Relaxed surfaces of V5CGe3 (P63/mcm)

Miller indices refer to the conventional cell with roughly a = 7.3 Å, c = 5.0 Å. A slab's termination, or an adsorbate's site, needn't be the most stable one. Unless it was free, the lattice is the bulk crystal's, which may come from another functional.

A (10-10) slab (4 C, 12 Ge and 20 V atoms), relaxed in RPBE:
36
Lattice="5.1372 0 0 0 7.287 0 0 0 26.0015" pbc="T T F"
Ge 3.852 1.495 7.209
Ge 1.285 5.792 7.21
V 0.001 3.643 7.764
V 2.569 3.644 7.767
V 1.284 0.81 8.435
V 3.853 6.477 8.435
C 0 0 9.845
C 2.568 0 9.845
Ge 1.282 2.969 9.833
Ge 3.855 4.318 9.833
V 3.852 1.624 9.857
V 1.284 5.663 9.857
V 1.284 0.819 11.252
V 3.853 6.468 11.252
V 0 3.643 11.94
V 2.569 3.644 11.938
Ge 3.853 1.479 12.414
Ge 1.284 5.808 12.414
Ge 1.284 2.164 13.588
Ge 3.853 5.123 13.587
V 0 0 14.063
V 2.569 0 14.062
V 3.853 2.825 14.749
V 1.285 4.462 14.749
V 1.284 2.02 16.145
V 3.853 5.268 16.145
Ge 3.851 0.675 16.168
C 0 3.644 16.157
C 2.568 3.644 16.157
Ge 1.287 6.613 16.169
V 3.853 2.834 17.567
V 1.284 4.454 17.567
V 0 -0.001 18.234
V 2.569 0.001 18.238
Ge 1.284 2.149 18.792
Ge 3.853 5.138 18.792

A (10-10) slab with CO added as an adsorbate (9 C, 24 Ge, 1 O and 40 V atoms), relaxed in RPBE with the first 36 atoms held:
74
Lattice="5.1372 7.287 0 -5.1372 7.287 0 0 0 26.0015" pbc="T T F"
Ge -3.852 5.792 5.96
Ge 1.285 5.792 5.96
Ge -1.285 8.782 5.959
Ge 3.852 8.782 5.959
V -2.569 3.644 6.517
V 0.001 3.643 6.514
V 2.569 3.644 6.517
V 0.001 10.93 6.514
V -1.284 6.477 7.185
V 3.853 6.477 7.185
V -3.853 8.097 7.185
V 1.284 8.097 7.185
C 0 0 8.595
Ge 1.282 2.969 8.583
Ge -1.282 4.318 8.583
V -3.853 5.663 8.607
V 1.284 5.663 8.607
C -2.569 7.287 8.595
C 0 7.287 8.595
C 2.568 7.287 8.595
V -1.285 8.911 8.607
V 3.852 8.911 8.607
Ge 1.282 10.256 8.583
Ge -1.282 11.605 8.583
V -1.284 6.468 10.002
V 3.853 6.468 10.002
V -3.853 8.106 10.002
V 1.284 8.106 10.002
V -2.568 3.644 10.688
V 0 3.643 10.69
V 2.569 3.644 10.688
V 0 10.931 10.69
Ge -3.853 5.808 11.164
Ge 1.284 5.808 11.164
Ge -1.284 8.766 11.164
Ge 3.853 8.766 11.164
Ge 1.286 2.167 12.339
Ge -1.284 5.126 12.334
Ge 1.285 9.455 12.335
Ge -1.286 12.413 12.335
V -5.134 7.285 12.809
V -2.576 7.286 12.835
V 0.009 7.287 12.818
V 2.561 7.287 12.813
V -1.283 2.813 13.484
V 1.289 4.478 13.501
V -1.283 10.113 13.495
V 1.28 11.764 13.502
V 1.292 2.025 14.889
C 0.002 3.644 14.897
C 2.568 3.657 14.907
V -1.275 5.25 14.879
Ge 1.291 6.626 14.948
Ge -1.282 7.964 14.923
Ge 3.854 7.96 14.904
V 1.275 9.311 14.885
C 0 10.94 14.903
C 2.565 10.93 14.889
V -1.283 12.569 14.89
Ge -3.864 6.628 14.95
V -1.299 2.828 16.295
V 1.282 4.457 16.326
V -1.288 10.135 16.297
V 1.278 11.745 16.31
V -0.021 7.318 17.024
V 2.623 7.298 17.007
V 5.094 7.276 17.001
V -2.487 7.376 17.087
Ge 1.174 2.174 17.526
Ge -1.278 5.119 17.489
Ge 1.378 9.46 17.524
Ge -1.296 12.402 17.551
C -1.648 8.097 18.696
O -1.293 8.431 19.77

A (10-10) slab with CO added as an adsorbate (9 C, 24 Ge, 1 O and 40 V atoms), relaxed in RPBE with the first 36 atoms held:
74
Lattice="5.1372 7.287 0 -5.1372 7.287 0 0 0 26.0015" pbc="T T F"
Ge -3.852 5.792 5.96
Ge 1.285 5.792 5.96
Ge -1.285 8.782 5.959
Ge 3.852 8.782 5.959
V -2.569 3.644 6.517
V 0.001 3.643 6.514
V 2.569 3.644 6.517
V 0.001 10.93 6.514
V -1.284 6.477 7.185
V 3.853 6.477 7.185
V -3.853 8.097 7.185
V 1.284 8.097 7.185
C 0 0 8.595
Ge 1.282 2.969 8.583
Ge -1.282 4.318 8.583
V -3.853 5.663 8.607
V 1.284 5.663 8.607
C -2.569 7.287 8.595
C 0 7.287 8.595
C 2.568 7.287 8.595
V -1.285 8.911 8.607
V 3.852 8.911 8.607
Ge 1.282 10.256 8.583
Ge -1.282 11.605 8.583
V -1.284 6.468 10.002
V 3.853 6.468 10.002
V -3.853 8.106 10.002
V 1.284 8.106 10.002
V -2.568 3.644 10.688
V 0 3.643 10.69
V 2.569 3.644 10.688
V 0 10.931 10.69
Ge -3.853 5.808 11.164
Ge 1.284 5.808 11.164
Ge -1.284 8.766 11.164
Ge 3.853 8.766 11.164
Ge 1.284 2.164 12.348
Ge -1.283 5.12 12.344
Ge 1.285 9.451 12.33
Ge -1.286 12.407 12.343
V -2.564 7.286 12.809
V 0.001 7.287 12.819
V 2.567 7.287 12.821
V 5.133 7.285 12.81
V -1.299 2.801 13.49
V 1.284 4.467 13.515
V -1.269 10.088 13.491
V 1.284 11.778 13.479
V 1.284 2.06 14.914
C -2.56 3.65 14.877
C 0.003 3.631 14.924
V -1.238 5.25 14.91
Ge -3.853 6.638 14.924
Ge 1.283 6.619 14.93
Ge -1.272 7.946 14.932
Ge 3.842 7.947 14.933
V 1.285 9.306 14.873
C -2.571 10.917 14.922
C -0.008 10.936 14.876
V -1.331 12.54 14.907
V 1.285 11.727 16.239
V -1.283 2.813 16.303
V -1.285 10.1 16.3
V 1.287 4.508 16.465
V -2.542 7.262 16.994
V 5.112 7.263 16.995
V 0.033 7.227 17.076
V 2.532 7.227 17.075
Ge -1.439 5.062 17.542
Ge 1.284 9.477 17.481
Ge -1.133 12.351 17.54
Ge 1.286 2.111 17.561
C 1.291 5.653 17.986
O 1.29 6.685 18.751
